Relaxed crystal structures

BaHg3 (P63/mmc), relaxed in r2SCAN:
{"group": "P6_3/mmc", "cell": {"a": 7.359, "c": 5.196}, "sites": [["Ba", "2c", "1/3", "2/3", 0.25], ["Hg", "6h", 0.8538, 0.7076, 0.25]]}

BaGa2H2 (P-3m1), relaxed in r2SCAN:
{"group": "P-3m1", "cell": {"a": 4.513, "c": 4.96}, "sites": [["Ba", "1a", 0, 0, 0], ["Ga", "2d", "1/3", "2/3", 0.4681], ["H", "2d", "1/3", "2/3", 0.131]]}

Na3Ba2N (P-3m1), relaxed in r2SCAN:
{"group": "P-3m1", "cell": {"a": 3.954, "c": 16.508}, "sites": [["N", "1a", 0, 0, 0], ["Ba", "2d", "1/3", "2/3", 0.091], ["Na", "2d", "2/3", "1/3", 0.3187], ["Na", "1b", 0, 0, 0.5]]}

Na3BaCaN (P3m1), relaxed in r2SCAN:
{"group": "P3m1", "cell": {"a": 3.781, "c": 16.156}, "sites": [["N", "1a", 0, 0, 0], ["Ba", "1b", "1/3", "2/3", 0.0948], ["Na", "1c", "2/3", "1/3", 0.331], ["Na", "1a", 0, 0, 0.5219], ["Na", "1b", "1/3", "2/3", 0.7135], ["Ca", "1c", "2/3", "1/3", 0.9239]]}

Na3BaSrN (P3m1), relaxed in r2SCAN:
{"group": "P3m1", "cell": {"a": 3.892, "c": 16.322}, "sites": [["N", "1a", 0, 0, 0], ["Ba", "1b", "1/3", "2/3", 0.0912], ["Na", "1c", "2/3", "1/3", 0.3252], ["Na", "1a", 0, 0, 0.5111], ["Na", "1b", "1/3", "2/3", 0.6978], ["Sr", "1c", "2/3", "1/3", 0.9148]]}

Na3BaYbN (P3m1), relaxed in r2SCAN:
{"group": "P3m1", "cell": {"a": 3.676, "c": 16.245}, "sites": [["N", "1a", 0, 0, 0], ["Ba", "1b", "1/3", "2/3", 0.1109], ["Na", "1c", "2/3", "1/3", 0.3426], ["Na", "1a", 0, 0, 0.5362], ["Na", "1b", "1/3", "2/3", 0.7293], ["Yb", "1c", "2/3", "1/3", 0.9372]]}

Na3BaSrN (R3m), relaxed in r2SCAN:
{"group": "R3m", "cell": {"a": 3.892, "c": 48.909}, "sites": [["N", "3a", 0, 0, 0], ["Ba", "3a", 0, 0, 0.3638], ["Na", "3a", 0, 0, 0.7752], ["Na", "3a", 0, 0, 0.504], ["Na", "3a", 0, 0, 0.8996], ["Sr", "3a", 0, 0, 0.6384]]}

Na3BaSrN (P-3m1), relaxed in r2SCAN:
{"group": "P-3m1", "cell": {"a": 3.884, "c": 32.785}, "sites": [["Sr", "2d", "1/3", "2/3", 0.0632], ["N", "2c", 0, 0, 0.1062], ["Ba", "2d", "2/3", "1/3", 0.1512], ["Na", "2d", "1/3", "2/3", 0.269], ["Na", "2c", 0, 0, 0.3623], ["Na", "2d", "2/3", "1/3", 0.4545]]}

Na3BaSrN (P21/m), relaxed in r2SCAN:
{"group": "P2_1/m", "cell": {"a": 6.788, "b": 3.877, "c": 16.327, "beta": 90.03}, "sites": [["N", "2e", 0.2442, 0.25, -0.0008], ["Ba", "2e", 0.5842, 0.25, 0.0928], ["Sr", "2e", 0.9155, 0.25, 0.9168], ["Na", "2e", 0.9303, 0.25, 0.3095], ["Na", "2e", 0.5874, 0.25, 0.6819], ["Na", "2e", 0.2483, 0.25, 0.5045]]}
